Relaxed structures from a DFT study of Ta on Ru's site at the basal ⟨a⟩ edge dislocation in Ru (P63/mmc)

They can include metastable forms and reference structures, such as a clean host or a free molecule. Learned potentials proposed many of the starting structures, and made any amorphous part.

The defect in the dipole's cell (Ru743Ta), relaxed in PBEsol with the first 502 atoms held:
744
Lattice="41.8698 0 0 0.0729 25.5336 2.3305 0 0 9.3219" pbc="T T T"
Ru 9.901 5.577 0.554
Ru 4.471 1.298 0.74
Ru 15.733 1.311 0.733
Ru 7.262 1.406 0.698
Ru 10.095 1.443 0.69
Ru 12.938 1.419 0.696
Ru 4.173 5.471 0.749
Ru 16.022 5.474 0.738
Ru 7.103 5.578 0.681
Ru 13.245 5.621 0.669
Ru 35.215 0.752 0.82
Ru 37.989 0.869 0.803
Ru 40.768 1.008 0.784
Ru 1.676 1.15 0.764
Ru 18.534 1.159 0.763
Ru 29.698 4.915 0.788
Ru 32.416 4.92 0.789
Ru 26.981 4.971 0.786
Ru 35.134 4.976 0.785
Ru 24.264 5.072 0.781
Ru 37.849 5.077 0.781
Ru 21.541 5.201 0.775
Ru 40.57 5.202 0.775
Ru 1.43 5.335 0.768
Ru 18.815 5.339 0.767
Ru 8.628 3.496 1.405
Ru 11.547 3.532 1.365
Ru 0.19 3.17 1.537
Ru 20.036 3.173 1.536
Ru 2.963 3.311 1.514
Ru 17.249 3.324 1.504
Ru 5.788 3.47 1.456
Ru 14.428 3.473 1.461
Ru 31.063 7.032 1.546
Ru 25.691 7.139 1.548
Ru 28.376 7.061 1.546
Ru 33.751 7.065 1.547
Ru 36.436 7.144 1.549
Ru 36.339 11.405 1.531
Ru 38.963 11.541 1.546
Ru 38.817 15.85 1.534
Ru 31.051 2.791 1.58
Ru 33.801 2.825 1.576
Ru 25.554 2.906 1.566
Ru 36.548 2.911 1.566
Ru 22.799 3.031 1.552
Ru 39.3 3.033 1.553
Ru 23.013 7.254 1.551
Ru 39.115 7.257 1.551
Ru 20.35 7.39 1.56
Ru 41.782 7.389 1.557
Ru 2.553 7.53 1.575
Ru 17.712 7.539 1.58
Ru 5.15 7.698 1.622
Ru 15.136 7.723 1.636
Ru 41.578 11.687 1.561
Ru 2.316 11.837 1.58
Ru 17.971 11.848 1.583
Ru 4.92 11.984 1.602
Ru 15.368 11.998 1.605
Ru 7.533 12.089 1.621
Ru 10.146 12.115 1.636
Ru 12.755 12.094 1.623
Ru 41.43 16 1.55
Ru 2.19 16.139 1.56
Ru 4.835 16.262 1.568
Ru 7.493 16.35 1.574
Ru 15.468 16.273 1.569
Ru 10.153 16.38 1.577
Ru 12.812 16.356 1.575
Ru 7.663 7.888 1.708
Ru 12.62 7.874 1.74
Ru 10.159 7.818 1.769
Ru 11.422 5.6 2.842
Ru 8.68 5.588 2.918
Ru 8.665 1.425 3.028
Ru 11.523 1.447 3.008
Ru 14.332 1.374 3.049
Ru 5.598 5.536 3.048
Ru 36.601 0.806 3.144
Ru 39.378 0.937 3.123
Ru 0.287 1.079 3.105
Ru 19.927 1.083 3.104
Ru 3.072 1.224 3.084
Ru 17.135 1.235 3.081
Ru 5.876 1.366 3.051
Ru 28.34 4.937 3.118
Ru 31.057 4.91 3.119
Ru 33.775 4.941 3.117
Ru 25.622 5.018 3.114
Ru 36.492 5.023 3.114
Ru 22.904 5.135 3.109
Ru 39.209 5.138 3.109
Ru 0.062 5.268 3.103
Ru 20.179 5.269 3.102
Ru 2.804 5.402 3.094
Ru 17.424 5.408 3.087
Ru 14.637 5.551 3.055
Ru 33.728 9.185 3.083
Ru 36.386 9.271 3.089
Ru 39.031 9.393 3.096
Ru 20.483 9.535 3.108
Ru 41.662 9.532 3.106
Ru 2.405 9.682 3.123
Ru 17.877 9.694 3.126
Ru 38.906 13.695 3.076
Ru 41.514 13.845 3.095
Ru 2.259 13.991 3.11
Ru 4.883 14.128 3.126
Ru 15.413 14.139 3.127
Ru 7.516 14.218 3.138
Ru 12.781 14.225 3.141
Ru 10.149 14.255 3.145
Ru 38.666 18.003 3.083
Ru 41.309 18.143 3.099
Ru 2.106 18.274 3.105
Ru 4.784 18.389 3.108
Ru 15.529 18.399 3.109
Ru 7.47 18.469 3.11
Ru 10.157 18.503 3.111
Ru 12.845 18.476 3.11
Ru 38.25 22.219 3.148
Ru 41.029 22.362 3.119
Ru 1.918 22.499 3.104
Ru 4.67 22.621 3.091
Ru 15.664 22.633 3.09
Ru 7.418 22.709 3.08
Ru 10.166 22.745 3.076
Ru 12.916 22.717 3.08
Ru 33.83 0.711 3.159
Ru 4.992 9.849 3.151
Ru 15.295 9.866 3.158
Ru 7.577 9.971 3.202
Ru 10.145 9.992 3.228
Ru 12.716 9.982 3.209
Ru 10.095 3.496 3.707
Ru 12.965 3.523 3.729
Ru 4.374 3.387 3.818
Ru 15.847 3.402 3.819
Ru 7.219 3.535 3.766
Ru 6.004 24.78 3.836
Ru 14.339 24.794 3.835
Ru 8.776 24.852 3.818
Ru 11.563 24.857 3.816
Ru 29.679 2.797 3.911
Ru 32.426 2.8 3.909
Ru 35.174 2.863 3.902
Ru 24.178 2.965 3.89
Ru 37.924 2.969 3.89
Ru 21.42 3.101 3.875
Ru 40.679 3.101 3.876
Ru 1.574 3.241 3.858
Ru 18.645 3.248 3.851
Ru 29.719 7.038 3.877
Ru 32.407 7.041 3.877
Ru 27.032 7.095 3.877
Ru 35.094 7.098 3.878
Ru 24.351 7.192 3.88
Ru 37.776 7.198 3.88
Ru 21.679 7.32 3.885
Ru 40.451 7.322 3.884
Ru 1.236 7.458 3.894
Ru 19.028 7.463 3.896
Ru 3.858 7.61 3.922
Ru 16.419 7.627 3.931
Ru 37.652 11.47 3.869
Ru 40.271 11.614 3.884
Ru 1.012 11.762 3.901
Ru 3.618 11.914 3.922
Ru 16.671 11.926 3.925
Ru 6.225 12.043 3.942
Ru 14.065 12.057 3.946
Ru 40.121 15.926 3.873
Ru 0.873 16.07 3.886
Ru 3.511 16.205 3.895
Ru 16.792 16.215 3.895
Ru 6.163 16.311 3.901
Ru 14.141 16.321 3.902
Ru 8.823 16.374 3.906
Ru 11.482 16.376 3.906
Ru 39.795 20.197 3.889
Ru 0.649 20.329 3.881
Ru 3.369 20.455 3.876
Ru 16.955 20.466 3.876
Ru 6.086 20.557 3.871
Ru 8.803 20.618 3.868
Ru 11.521 20.618 3.868
Ru 14.239 20.567 3.871
Ru 36.747 24.236 3.919
Ru 39.541 24.381 3.892
Ru 0.451 24.524 3.873
Ru 3.228 24.663 3.855
Ru 17.116 24.674 3.852
Ru 6.408 7.809 3.983
Ru 13.884 7.835 4.021
Ru 8.841 12.116 3.961
Ru 11.449 12.112 3.962
Ru 8.9 7.882 4.086
Ru 11.399 7.853 4.086
Ru 10.269 5.571 5.209
Ru 13.051 5.58 5.301
Ru 40.768 1.008 5.445
Ru 1.677 1.151 5.426
Ru 18.533 1.158 5.423
Ru 4.471 1.296 5.399
Ru 15.732 1.314 5.398
Ru 7.263 1.408 5.362
Ru 10.099 1.441 5.35
Ru 12.938 1.415 5.354
Ru 29.699 4.918 5.45
Ru 32.417 4.917 5.449
Ru 26.981 4.971 5.446
Ru 35.133 4.976 5.447
Ru 24.264 5.072 5.442
Ru 37.85 5.078 5.442
Ru 21.542 5.2 5.436
Ru 40.57 5.203 5.437
Ru 1.424 5.335 5.429
Ru 18.805 5.34 5.428
Ru 4.2 5.466 5.408
Ru 16.055 5.485 5.403
Ru 6.974 5.611 5.356
Ru 35.058 9.222 5.416
Ru 37.711 9.328 5.423
Ru 40.349 9.462 5.431
Ru 1.101 9.605 5.444
Ru 19.177 9.613 5.447
Ru 37.604 13.618 5.395
Ru 40.21 13.77 5.416
Ru 0.951 13.918 5.433
Ru 3.57 14.062 5.449
Ru 39.986 18.074 5.423
Ru 0.77 18.21 5.434
Ru 3.444 18.335 5.437
Ru 6.126 18.435 5.439
Ru 14.188 18.442 5.44
Ru 8.813 18.493 5.441
Ru 11.502 18.498 5.441
Ru 0.54 22.431 5.442
Ru 3.295 22.563 5.428
Ru 17.041 22.574 5.428
Ru 6.044 22.671 5.416
Ru 8.793 22.734 5.408
Ru 11.54 22.739 5.406
Ru 14.29 22.681 5.415
Ru 35.215 0.753 5.481
Ru 37.99 0.869 5.463
Ru 3.703 9.761 5.466
Ru 16.585 9.782 5.469
Ru 6.28 9.925 5.505
Ru 14.003 9.938 5.516
Ru 16.725 14.076 5.45
Ru 6.198 14.183 5.463
Ru 8.833 14.246 5.474
Ru 14.098 14.19 5.466
Ru 11.465 14.251 5.474
Ru 39.644 22.291 5.46
Ru 8.864 9.995 5.552
Ru 11.425 9.997 5.553
Ru 8.654 3.524 6.037
Ru 5.778 3.46 6.131
Ru 11.563 3.492 6.06
Ru 14.411 3.491 6.104
Ru 10.173 24.868 6.145
Ru 31.052 2.791 6.241
Ru 33.8 2.825 6.238
Ru 25.555 2.905 6.227
Ru 36.549 2.911 6.227
Ru 22.8 3.03 6.213
Ru 39.301 3.033 6.214
Ru 0.189 3.17 6.199
Ru 20.034 3.174 6.195
Ru 2.968 3.313 6.171
Ru 17.253 3.323 6.17
Ru 31.063 7.032 6.207
Ru 25.691 7.139 6.209
Ru 28.375 7.061 6.207
Ru 33.75 7.065 6.208
Ru 36.436 7.144 6.209
Ru 23.013 7.254 6.212
Ru 39.115 7.258 6.212
Ru 20.35 7.39 6.219
Ru 41.782 7.389 6.219
Ru 2.556 7.528 6.234
Ru 17.717 7.541 6.242
Ru 36.338 11.404 6.192
Ru 38.963 11.541 6.207
Ru 41.578 11.687 6.222
Ru 2.316 11.837 6.241
Ru 17.971 11.849 6.244
Ru 38.818 15.85 6.194
Ru 41.43 15.999 6.211
Ru 2.19 16.139 6.221
Ru 4.835 16.262 6.229
Ru 7.493 16.349 6.235
Ru 15.468 16.273 6.23
Ru 10.152 16.38 6.238
Ru 12.812 16.356 6.235
Ru 38.414 20.13 6.224
Ru 41.158 20.264 6.215
Ru 2.01 20.394 6.209
Ru 4.727 20.509 6.204
Ru 15.597 20.52 6.204
Ru 7.445 20.594 6.2
Ru 10.162 20.626 6.198
Ru 12.879 20.6 6.2
Ru 38.146 24.308 6.234
Ru 40.931 24.453 6.213
Ru 1.84 24.595 6.194
Ru 18.507 24.604 6.193
Ru 4.617 24.726 6.174
Ru 15.727 24.736 6.174
Ru 7.388 24.823 6.159
Ru 12.949 24.831 6.153
Ru 5.148 7.696 6.282
Ru 15.139 7.734 6.302
Ru 4.92 11.984 6.263
Ru 15.369 11.998 6.266
Ru 7.533 12.088 6.28
Ru 10.145 12.115 6.297
Ru 12.755 12.094 6.286
Ru 10.139 7.82 6.431
Ru 7.669 7.877 6.381
Ru 12.633 7.89 6.387
Ru 8.727 5.606 7.514
Ru 11.46 5.591 7.553
Ru 3.073 1.223 7.745
Ru 17.135 1.237 7.741
Ru 5.872 1.363 7.715
Ru 8.673 1.441 7.674
Ru 11.529 1.432 7.689
Ru 14.325 1.382 7.705
Ru 5.578 5.539 7.727
Ru 14.614 5.551 7.693
Ru 33.728 9.184 7.744
Ru 38.906 13.695 7.737
Ru 38.669 18.001 7.742
Ru 7.418 22.709 7.742
Ru 10.167 22.744 7.737
Ru 12.915 22.716 7.74
Ru 33.826 0.711 7.824
Ru 36.601 0.808 7.803
Ru 39.378 0.937 7.785
Ru 0.286 1.079 7.766
Ru 19.926 1.083 7.765
Ru 28.34 4.937 7.779
Ru 31.057 4.91 7.78
Ru 33.775 4.941 7.779
Ru 25.622 5.018 7.775
Ru 36.492 5.023 7.775
Ru 22.904 5.135 7.77
Ru 39.209 5.138 7.77
Ru 0.06 5.268 7.764
Ru 20.178 5.269 7.763
Ru 2.807 5.401 7.752
Ru 17.427 5.41 7.752
Ru 36.386 9.271 7.75
Ru 39.031 9.393 7.757
Ru 20.483 9.535 7.768
Ru 41.662 9.532 7.768
Ru 2.405 9.682 7.783
Ru 17.878 9.694 7.788
Ru 4.992 9.846 7.812
Ru 15.296 9.871 7.82
Ru 41.515 13.844 7.756
Ru 2.259 13.991 7.771
Ru 4.883 14.127 7.786
Ru 15.413 14.14 7.789
Ru 7.516 14.219 7.8
Ru 12.781 14.225 7.801
Ru 10.149 14.255 7.806
Ru 41.309 18.143 7.761
Ru 2.105 18.275 7.767
Ru 4.785 18.389 7.769
Ru 15.53 18.399 7.77
Ru 7.469 18.47 7.771
Ru 10.158 18.503 7.772
Ru 12.845 18.476 7.771
Ru 38.255 22.221 7.804
Ru 41.028 22.362 7.781
Ru 1.919 22.499 7.765
Ru 4.671 22.622 7.751
Ru 15.664 22.633 7.752
Ru 7.572 9.978 7.861
Ru 10.147 9.992 7.889
Ru 12.711 9.979 7.872
Ru 7.233 3.523 8.403
Ru 10.09 3.501 8.373
Ru 12.978 3.547 8.415
Ru 21.419 3.101 8.536
Ru 40.678 3.101 8.538
Ru 1.576 3.241 8.517
Ru 18.647 3.249 8.515
Ru 4.365 3.387 8.488
Ru 15.836 3.402 8.469
Ru 29.719 7.039 8.538
Ru 32.407 7.04 8.538
Ru 27.032 7.094 8.539
Ru 35.094 7.1 8.539
Ru 24.351 7.193 8.541
Ru 37.776 7.197 8.541
Ru 21.679 7.32 8.545
Ru 40.451 7.322 8.545
Ru 37.652 11.469 8.53
Ru 40.271 11.614 8.545
Ru 40.12 15.926 8.534
Ru 0.873 16.071 8.547
Ru 39.789 20.197 8.549
Ru 0.649 20.33 8.542
Ru 3.37 20.455 8.537
Ru 16.956 20.466 8.537
Ru 6.086 20.557 8.532
Ru 8.803 20.615 8.529
Ru 11.521 20.622 8.529
Ru 14.238 20.566 8.532
Ru 0.45 24.524 8.534
Ru 3.229 24.663 8.515
Ru 17.116 24.675 8.513
Ru 6.003 24.781 8.498
Ru 8.778 24.85 8.479
Ru 14.338 24.793 8.495
Ru 11.565 24.858 8.479
Ru 29.678 2.797 8.571
Ru 32.425 2.8 8.572
Ru 35.175 2.863 8.563
Ru 24.178 2.964 8.551
Ru 37.923 2.969 8.551
Ru 1.237 7.458 8.554
Ru 19.03 7.463 8.559
Ru 3.858 7.607 8.583
Ru 16.42 7.631 8.595
Ru 1.012 11.762 8.562
Ru 3.618 11.912 8.583
Ru 16.671 11.928 8.587
Ru 6.224 12.047 8.604
Ru 8.841 12.112 8.62
Ru 11.449 12.118 8.625
Ru 14.064 12.053 8.607
Ru 3.511 16.204 8.556
Ru 16.792 16.216 8.557
Ru 6.163 16.312 8.562
Ru 14.141 16.32 8.564
Ru 8.823 16.373 8.567
Ru 11.483 16.377 8.567
Ru 36.747 24.234 8.578
Ru 39.541 24.382 8.554
Ru 6.411 7.811 8.66
Ru 13.888 7.837 8.66
Ru 8.905 7.877 8.739
Ru 11.405 7.865 8.753
Ru 35.058 9.221 10.077
Ru 37.71 9.328 10.084
Ru 40.349 9.461 10.092
Ru 1.102 9.605 10.105
Ru 19.177 9.613 10.107
Ru 3.701 9.763 10.126
Ru 16.581 9.779 10.133
Ru 37.604 13.62 10.057
Ru 40.21 13.77 10.077
Ru 0.951 13.918 10.094
Ru 3.57 14.063 10.11
Ru 16.725 14.075 10.112
Ru 6.198 14.181 10.124
Ru 8.833 14.248 10.134
Ru 11.465 14.249 10.136
Ru 14.098 14.192 10.126
Ru 39.985 18.074 10.086
Ru 0.77 18.21 10.094
Ru 3.444 18.335 10.098
Ru 6.126 18.434 10.101
Ru 14.188 18.444 10.101
Ru 8.813 18.495 10.102
Ru 11.502 18.497 10.102
Ru 39.642 22.291 10.123
Ru 0.54 22.431 10.102
Ru 3.295 22.563 10.089
Ru 17.041 22.575 10.089
Ru 6.044 22.671 10.077
Ru 8.793 22.735 10.068
Ru 11.541 22.739 10.069
Ru 14.289 22.68 10.076
Ru 6.283 9.923 10.167
Ru 14.004 9.938 10.177
Ru 8.863 10.001 10.21
Ru 11.424 9.991 10.218
Ru 4.617 24.724 10.837
Ru 15.725 24.739 10.833
Ru 7.392 24.823 10.816
Ru 12.953 24.833 10.817
Ru 10.167 24.869 10.807
Ru 38.411 20.131 10.888
Ru 41.159 20.264 10.876
Ru 2.01 20.394 10.87
Ru 4.728 20.509 10.865
Ru 15.597 20.52 10.865
Ru 7.445 20.593 10.861
Ru 10.162 20.626 10.859
Ru 12.88 20.6 10.861
Ru 38.145 24.309 10.896
Ru 40.932 24.453 10.874
Ru 1.84 24.595 10.855
Ru 18.506 24.604 10.854
Ru 29.653 0.682 0.84
Ru 32.441 0.684 0.839
Ru 26.879 0.751 0.824
Ru 24.099 0.869 0.805
Ru 21.318 1.01 0.784
Ru 31.081 15.541 1.424
Ru 28.441 11.306 1.515
Ru 31.075 11.278 1.51
Ru 33.707 11.314 1.517
Ru 25.809 11.397 1.528
Ru 23.185 11.533 1.545
Ru 28.52 15.528 1.453
Ru 33.656 15.554 1.454
Ru 25.927 15.661 1.504
Ru 36.234 15.683 1.503
Ru 23.341 15.836 1.533
Ru 28.304 2.823 1.577
Ru 20.575 11.69 1.563
Ru 20.736 16.003 1.552
Ru 18.112 16.15 1.561
Ru 32.429 19.923 1.821
Ru 31.087 17.715 2.875
Ru 33.56 17.655 2.931
Ru 28.466 13.43 3.036
Ru 31.079 13.416 3.018
Ru 33.69 13.445 3.035
Ru 28.588 17.636 2.966
Ru 36.077 17.833 3.031
Ru 25.489 0.806 3.144
Ru 22.709 0.938 3.126
Ru 28.409 9.178 3.082
Ru 31.07 9.154 3.079
Ru 25.753 9.261 3.088
Ru 23.109 9.387 3.096
Ru 25.855 13.523 3.058
Ru 36.303 13.546 3.054
Ru 23.251 13.687 3.075
Ru 20.646 13.847 3.095
Ru 18.035 14 3.112
Ru 26.059 17.797 3.072
Ru 23.5 17.995 3.08
Ru 20.867 18.148 3.102
Ru 18.207 18.285 3.107
Ru 23.957 22.223 3.149
Ru 21.184 22.366 3.124
Ru 18.417 22.508 3.105
Ru 28.268 0.712 3.166
Ru 31.047 0.67 3.172
Ru 26.816 22.079 3.231
Ru 35.434 22.07 3.188
Ru 29.644 22.045 3.261
Ru 32.566 22.009 3.282
Ru 29.759 11.281 3.844
Ru 32.389 11.287 3.843
Ru 29.803 15.526 3.766
Ru 32.36 15.539 3.761
Ru 27.22 15.603 3.796
Ru 34.945 15.605 3.81
Ru 24.636 15.753 3.849
Ru 26.928 2.861 3.902
Ru 35.024 11.349 3.854
Ru 27.124 11.351 3.85
Ru 24.494 11.459 3.869
Ru 21.88 11.612 3.885
Ru 19.273 11.769 3.904
Ru 37.521 15.769 3.851
Ru 22.045 15.924 3.875
Ru 19.426 16.077 3.888
Ru 25.169 20.07 3.918
Ru 37.017 20.066 3.911
Ru 22.412 20.201 3.894
Ru 19.677 20.339 3.884
Ru 25.477 24.233 3.923
Ru 22.681 24.383 3.897
Ru 19.897 24.53 3.873
Ru 34.237 19.919 3.964
Ru 28.142 19.962 4.014
Ru 28.281 24.133 3.967
Ru 31.118 24.096 3.967
Ru 33.954 24.125 3.958
Ru 30.941 19.97 4.093
Ru 29.842 17.673 5.231
Ru 32.343 17.656 5.224
Ru 27.345 17.704 5.296
Ru 34.826 17.716 5.33
Ru 21.317 1.01 5.446
Ru 27.08 9.215 5.414
Ru 29.739 9.159 5.411
Ru 32.399 9.159 5.411
Ru 24.429 9.323 5.422
Ru 21.794 9.46 5.431
Ru 29.776 13.419 5.355
Ru 32.383 13.417 5.354
Ru 27.158 13.48 5.371
Ru 34.999 13.488 5.375
Ru 24.549 13.61 5.395
Ru 21.949 13.769 5.416
Ru 19.341 13.925 5.435
Ru 24.8 17.916 5.382
Ru 37.368 17.92 5.393
Ru 22.188 18.077 5.426
Ru 19.54 18.218 5.435
Ru 16.869 18.346 5.439
Ru 19.797 22.438 5.444
Ru 26.877 0.749 5.482
Ru 29.656 0.683 5.501
Ru 32.444 0.684 5.499
Ru 24.099 0.869 5.466
Ru 25.363 22.146 5.502
Ru 36.842 22.144 5.501
Ru 22.571 22.291 5.469
Ru 28.247 22.021 5.592
Ru 31.114 22.042 5.604
Ru 33.99 21.995 5.556
Ru 28.511 15.545 6.105
Ru 31.085 15.542 6.089
Ru 33.65 15.561 6.11
Ru 28.303 2.823 6.238
Ru 28.442 11.308 6.174
Ru 31.074 11.279 6.172
Ru 33.707 11.315 6.179
Ru 25.808 11.394 6.189
Ru 23.187 11.536 6.206
Ru 20.576 11.691 6.224
Ru 25.928 15.661 6.158
Ru 36.234 15.68 6.165
Ru 23.343 15.845 6.196
Ru 20.737 16.004 6.212
Ru 18.111 16.149 6.223
Ru 23.792 20.131 6.239
Ru 21.038 20.27 6.218
Ru 18.315 20.404 6.21
Ru 24.079 24.308 6.24
Ru 21.289 24.456 6.215
Ru 26.569 19.993 6.264
Ru 35.617 19.996 6.271
Ru 29.696 24.097 6.306
Ru 32.549 24.109 6.29
Ru 26.881 24.17 6.268
Ru 35.34 24.165 6.269
Ru 32.496 19.944 6.415
Ru 29.777 19.933 6.484
Ru 28.625 17.663 7.525
Ru 31.081 17.726 7.539
Ru 33.57 17.644 7.598
Ru 28.41 9.178 7.743
Ru 31.068 9.156 7.74
Ru 25.752 9.263 7.749
Ru 28.473 13.426 7.693
Ru 31.077 13.424 7.681
Ru 33.69 13.445 7.695
Ru 25.854 13.534 7.715
Ru 36.303 13.546 7.714
Ru 23.253 13.693 7.736
Ru 26.08 17.802 7.664
Ru 36.079 17.829 7.691
Ru 23.509 18.001 7.745
Ru 28.264 0.707 7.822
Ru 31.051 0.671 7.835
Ru 25.49 0.805 7.808
Ru 22.708 0.938 7.786
Ru 23.109 9.388 7.757
Ru 20.647 13.848 7.756
Ru 18.035 14.001 7.773
Ru 20.869 18.149 7.759
Ru 18.207 18.284 7.769
Ru 23.972 22.217 7.818
Ru 21.179 22.365 7.784
Ru 18.419 22.508 7.766
Ru 29.7 22.029 7.948
Ru 32.579 22.039 7.917
Ru 26.762 22.081 7.852
Ru 35.428 22.061 7.863
Ru 32.362 15.534 8.428
Ru 29.793 15.553 8.42
Ru 27.123 11.347 8.513
Ru 29.758 11.292 8.501
Ru 32.389 11.287 8.504
Ru 35.023 11.351 8.514
Ru 24.497 11.468 8.528
Ru 21.88 11.613 8.545
Ru 27.222 15.595 8.464
Ru 34.942 15.605 8.469
Ru 24.647 15.763 8.512
Ru 37.523 15.767 8.513
Ru 22.046 15.925 8.534
Ru 19.428 16.077 8.549
Ru 19.678 20.338 8.545
Ru 19.897 24.53 8.535
Ru 26.929 2.86 8.563
Ru 19.273 11.769 8.564
Ru 28.062 19.997 8.583
Ru 34.109 19.952 8.637
Ru 25.209 20.062 8.588
Ru 37.042 20.06 8.57
Ru 22.409 20.201 8.554
Ru 28.279 24.126 8.618
Ru 31.128 24.102 8.634
Ru 33.954 24.126 8.622
Ru 25.478 24.241 8.585
Ru 22.681 24.381 8.555
Ru 31.27 19.967 8.764
Ru 29.867 17.669 9.858
Ru 32.348 17.664 9.902
Ru 29.778 13.406 10.009
Ru 32.385 13.422 10.017
Ru 27.159 13.497 10.034
Ru 35 13.485 10.035
Ru 34.821 17.716 9.974
Ta 27.364 17.849 9.967
Ru 27.08 9.228 10.075
Ru 29.739 9.158 10.07
Ru 32.399 9.161 10.072
Ru 24.429 9.321 10.081
Ru 21.793 9.46 10.092
Ru 24.55 13.603 10.052
Ru 21.947 13.768 10.076
Ru 19.341 13.925 10.096
Ru 24.787 17.9 10.054
Ru 37.372 17.922 10.055
Ru 22.187 18.077 10.084
Ru 19.544 18.218 10.097
Ru 16.867 18.346 10.1
Ru 22.566 22.293 10.126
Ru 19.798 22.438 10.106
Ru 28.232 22.013 10.224
Ru 33.975 22.004 10.239
Ru 36.849 22.144 10.154
Ru 25.361 22.157 10.159
Ru 31.111 22.037 10.276
Ru 35.637 19.992 10.913
Ru 23.789 20.135 10.891
Ru 21.038 20.269 10.88
Ru 18.315 20.404 10.87
Ru 26.886 24.167 10.934
Ru 35.342 24.167 10.926
Ru 24.073 24.31 10.901
Ru 21.29 24.457 10.876
Ru 26.581 20.052 10.986
Ru 29.684 24.11 10.953
Ru 32.542 24.092 10.968
Ru 29.682 19.941 11.087
